Relaxed surfaces of Sb2TeS5 (Cmcm)

Miller indices refer to the conventional cell with roughly a = 5.4 Å, b = 14.4 Å, c = 12.7 Å. A slab's termination, or an adsorbate's site, needn't be the most stable one. Unless it was free, the lattice is the bulk crystal's, which may come from another functional.

A (100) slab (40 S, 16 Sb and 8 Te atoms), relaxed in r2SCAN+rVV10 with the first 32 atoms held:
64
Lattice="12.3618 0 0 0 14.3822 0 0 0 22.3442" pbc="T T F"
S 6.784 2.758 9.828
S 11.759 2.758 9.828
S 3.09 3.034 9.828
Sb 0.801 4.78 9.828
Sb 5.38 4.78 9.828
Te 9.271 4.754 9.828
S 7.528 6.344 9.828
S 11.014 6.344 9.828
S 1.348 8.038 9.828
S 4.833 8.038 9.828
Te 3.09 9.629 9.828
Sb 6.981 9.603 9.828
Sb 11.561 9.603 9.828
S 9.271 11.348 9.828
S 0.603 11.624 9.828
S 5.578 11.624 9.828
S 1.348 0.847 12.516
S 4.833 0.847 12.516
Te 3.09 2.438 12.516
Sb 6.981 2.412 12.516
Sb 11.561 2.412 12.516
S 9.271 4.157 12.516
S 0.603 4.433 12.516
S 5.578 4.433 12.516
S 6.784 9.949 12.516
S 11.759 9.949 12.516
S 3.09 10.225 12.516
Te 9.271 11.945 12.516
Sb 0.801 11.971 12.516
Sb 5.38 11.971 12.516
S 7.528 13.535 12.516
S 11.014 13.535 12.516
S 0.708 4.568 7.225
S 5.473 4.568 7.225
S 6.889 9.814 7.225
S 11.654 9.814 7.225
S 1.342 0.924 7.338
S 4.839 0.924 7.338
Sb 6.874 2.595 7.304
Sb 11.669 2.595 7.304
Sb 0.693 11.787 7.304
Sb 5.488 11.787 7.304
S 7.523 13.459 7.338
S 11.02 13.459 7.338
Te 3.09 2.538 7.411
Te 9.271 11.844 7.411
S 9.271 4.206 7.48
S 3.09 10.177 7.48
S 3.09 2.986 14.864
Te 9.271 4.653 14.933
Te 3.09 9.729 14.933
S 9.271 11.397 14.864
Sb 0.693 4.596 15.041
Sb 5.488 4.596 15.041
S 7.523 6.267 15.007
S 11.02 6.267 15.007
S 1.342 8.115 15.007
S 4.839 8.115 15.007
Sb 6.874 9.787 15.041
Sb 11.669 9.787 15.041
S 6.889 2.623 15.119
S 11.654 2.623 15.119
S 0.708 11.759 15.119
S 5.473 11.759 15.119

A (110) slab (30 S, 12 Sb and 6 Te atoms), relaxed in r2SCAN+rVV10 with the first 16 atoms held:
48
Lattice="7.6771 0 0 0 12.3618 0 0 0 27.456" pbc="T T F"
S 7.437 0.603 12.176
S 7.437 5.578 12.176
S 0.019 9.271 12.273
Te 1.629 3.09 12.875
Sb 1.653 6.981 12.884
Sb 1.653 11.561 12.884
S 3.119 1.348 13.431
S 3.119 4.833 13.431
S 4.706 7.528 14.025
S 4.706 11.014 14.025
Sb 6.171 0.801 14.572
Sb 6.171 5.38 14.572
Te 6.195 9.271 14.581
S 0.129 3.09 15.183
S 0.388 6.784 15.28
S 0.388 11.759 15.28
S 0.913 0.597 6.857
S 0.913 5.584 6.857
S 1.073 9.271 7.15
Te 2.789 3.09 7.586
Sb 2.807 6.915 7.606
Sb 2.807 11.628 7.606
S 4.39 1.323 7.863
S 4.39 4.858 7.863
S 6.026 7.518 8.939
S 6.026 11.025 8.939
Sb 7.538 0.73 9.178
Sb 7.538 5.451 9.178
Te 7.638 9.271 9.238
S 1.685 3.09 9.674
S 1.85 6.767 9.924
S 1.85 11.776 9.924
S 5.975 0.586 17.532
S 5.975 5.595 17.532
S 6.14 9.271 17.782
Te 0.187 3.09 18.218
Sb 0.286 6.91 18.278
Sb 0.286 11.632 18.278
S 1.799 1.337 18.517
S 1.799 4.844 18.517
S 3.435 7.504 19.593
S 3.435 11.038 19.593
Sb 5.018 0.734 19.85
Sb 5.018 5.447 19.85
Te 5.035 9.271 19.87
S 6.752 3.09 20.306
S 6.912 6.778 20.599
S 6.912 11.765 20.599

A (130) slab (30 S, 12 Sb and 6 Te atoms), relaxed in r2SCAN+rVV10 with the first 16 atoms held:
48
Lattice="10.8048 0 0 0 12.3618 0 0 0 24.4754" pbc="T T F"
S 2.609 0.603 10.718
S 2.609 5.578 10.718
S 2.793 9.271 10.924
S 10.136 7.528 11.081
S 10.136 11.014 11.081
Sb 0.372 0.801 12.249
Te 3.937 3.09 12.207
Sb 0.372 5.38 12.249
Sb 3.955 6.981 12.227
Sb 3.955 11.561 12.227
Te 0.39 9.271 12.268
S 4.996 1.348 13.395
S 4.996 4.833 13.395
S 1.534 3.09 13.551
S 1.718 6.784 13.757
S 1.718 11.759 13.757
S 6.602 0.582 6.862
S 6.602 5.599 6.862
S 3.36 7.527 7.2
S 3.36 11.016 7.2
S 6.599 9.271 7.262
Sb 4.462 0.693 8.24
Sb 4.462 5.488 8.24
Te 7.771 3.09 8.448
Te 4.498 9.271 8.361
Sb 7.808 6.913 8.521
Sb 7.808 11.63 8.521
S 8.976 1.34 9.563
S 5.715 3.09 9.607
S 8.976 4.841 9.563
S 5.727 6.74 9.955
S 5.727 11.803 9.955
S 9.404 0.559 14.52
S 9.404 5.622 14.52
S 6.155 7.521 14.912
S 9.416 9.271 14.868
S 6.155 11.022 14.912
Sb 7.324 0.732 15.955
Sb 7.324 5.449 15.955
Te 7.36 9.271 16.028
Te 10.634 3.09 16.115
Sb 10.67 6.874 16.235
Sb 10.67 11.669 16.235
S 8.533 3.09 17.214
S 0.967 1.346 17.275
S 0.967 4.835 17.275
S 8.53 6.763 17.614
S 8.53 11.78 17.614

A (010) slab (20 S, 8 Sb and 4 Te atoms), relaxed in r2SCAN+rVV10 with the first 14 atoms held:
32
Lattice="5.3761 0 0 0 12.3618 0 0 0 26.9681" pbc="T T F"
S 0 0.603 10.726
S 0 5.578 10.726
Te 2.688 9.271 11.047
Sb 2.688 0.801 11.072
Sb 2.688 5.38 11.072
S 2.688 7.528 12.637
S 2.688 11.014 12.637
S 2.688 1.348 14.331
S 2.688 4.833 14.331
Te 2.688 3.09 15.922
Sb 2.688 6.981 15.896
Sb 2.688 11.561 15.896
S 0 6.784 16.242
S 0 11.759 16.242
S 0 1.341 7.127
S 0 4.84 7.127
Te 0 3.09 8.699
Sb 0 6.924 8.688
Sb 0 11.618 8.688
S 2.688 6.783 9.063
S 2.688 11.76 9.063
S 2.688 3.09 9.301
S 0 9.271 10.475
S 0 3.09 16.493
S 2.688 9.271 17.667
S 2.688 0.602 17.905
S 2.688 5.579 17.905
Sb 0 0.743 18.28
Sb 0 5.437 18.28
Te 0 9.271 18.269
S 0 7.522 19.841
S 0 11.021 19.841
